Relaxed surfaces of Al2GeS (I-42d)

Miller indices refer to the conventional cell with roughly a = 5.6 Å, c = 11.4 Å. A slab's termination, or an adsorbate's site, needn't be the most stable one. Unless it was free, the lattice is the bulk crystal's, which may come from another functional.

A (110) slab with H added as an adsorbate (8 Al, 4 Ge, 1 H and 4 S atoms, net moment 1 μB), relaxed in r2SCAN with the first 8 atoms held:
17
Lattice="6.8917 0 0 -2.4014 6.4598 0 0 0 19.832" pbc="T T F"
Ge 2.389 3.187 5.272
S 6.764 0.082 5.708
Al 2.334 5.453 6.19
Al 0.349 2.283 6.271
Al 3.274 2.499 7.474
Al -1.387 5.723 7.601
S 5.608 3.302 7.654
Ge 3.282 0.078 7.755
Ge 6.737 0.068 9.6
S 2.141 3.315 9.632
Al -0.132 2.517 9.711
Al 2.048 5.745 9.743
Al -1.036 5.644 11.244
Al 3.203 2.376 11.604
S 3.409 0.031 11.701
Ge 5.482 3.323 11.661
H 2.132 2.69 12.726

A (110) slab with H added as an adsorbate (8 Al, 4 Ge, 1 H and 4 S atoms, net moment 1 μB), relaxed in r2SCAN with the first 8 atoms held:
17
Lattice="6.8917 0 0 -2.4014 6.4598 0 0 0 19.832" pbc="T T F"
Ge 2.389 3.187 5.272
S 6.764 0.082 5.708
Al 2.334 5.453 6.19
Al 0.349 2.283 6.271
Al 3.274 2.499 7.474
Al -1.387 5.723 7.601
S 5.608 3.302 7.654
Ge 3.282 0.078 7.755
S 2.071 3.31 9.647
Ge 4.363 6.41 9.641
Al -0.202 2.408 9.73
Al 2.032 5.755 9.75
Al 3.636 2.291 11.044
Ge -1.293 3.534 11.629
S 3.369 0.141 11.667
Al -1.322 6.022 11.761
H 0.564 0.24 13.097

A (110) slab with H added as an adsorbate (8 Al, 4 Ge, 1 H and 4 S atoms, net moment 0.1 μB), relaxed in r2SCAN with the first 8 atoms held:
17
Lattice="6.8917 0 0 -2.4014 6.4598 0 0 0 19.832" pbc="T T F"
Ge 2.389 3.187 5.272
S 6.764 0.082 5.708
Al 2.334 5.453 6.19
Al 0.349 2.283 6.271
Al 3.274 2.499 7.474
Al -1.387 5.723 7.601
S 5.608 3.302 7.654
Ge 3.282 0.078 7.755
Ge 6.711 0.002 9.605
S 2.018 3.186 9.605
Al -0.336 2.46 9.742
Al 2.058 5.56 9.701
Al 3.725 1.787 10.493
Al -1.044 5.391 11.095
S 0.955 6.276 11.672
Ge 5.234 3.196 11.838
H -0.61 2.319 12.566

A (110) slab with H added as an adsorbate (8 Al, 4 Ge, 1 H and 4 S atoms, net moment 1 μB), relaxed in r2SCAN with the first 8 atoms held:
17
Lattice="6.8917 0 0 -2.4014 6.4598 0 0 0 19.832" pbc="T T F"
Ge 2.389 3.187 5.272
S 6.764 0.082 5.708
Al 2.334 5.453 6.19
Al 0.349 2.283 6.271
Al 3.274 2.499 7.474
Al -1.387 5.723 7.601
S 5.608 3.302 7.654
Ge 3.282 0.078 7.755
Ge 6.764 0.014 9.634
H 4.645 1.798 9.586
S 2.083 3.263 9.641
Al 2.088 5.643 9.722
Al -0.517 2.454 9.861
Al 3.739 2.218 10.889
Al -0.919 5.596 11.187
S 3.473 0.067 11.708
Ge 5.534 3.427 12.079

A (110) slab (8 Al, 4 Ge and 4 S atoms), relaxed in r2SCAN with the first 8 atoms held:
16
Lattice="6.8917 0 0 -2.4014 6.4598 0 0 0 19.832" pbc="T T F"
Ge 2.389 3.187 5.272
S 6.764 0.082 5.708
Al 2.334 5.453 6.19
Al 0.349 2.283 6.271
Al 3.274 2.499 7.474
Al -1.387 5.723 7.601
S 5.608 3.302 7.654
Ge 3.282 0.078 7.755
Ge 6.722 0.064 9.578
S 2.147 3.291 9.676
Al 2.053 5.709 9.73
Al -0.184 2.486 9.857
Al 3.779 2.27 11.059
Al -1.119 5.435 11.144
S 3.311 0.067 11.623
Ge -1.071 3.17 12.058
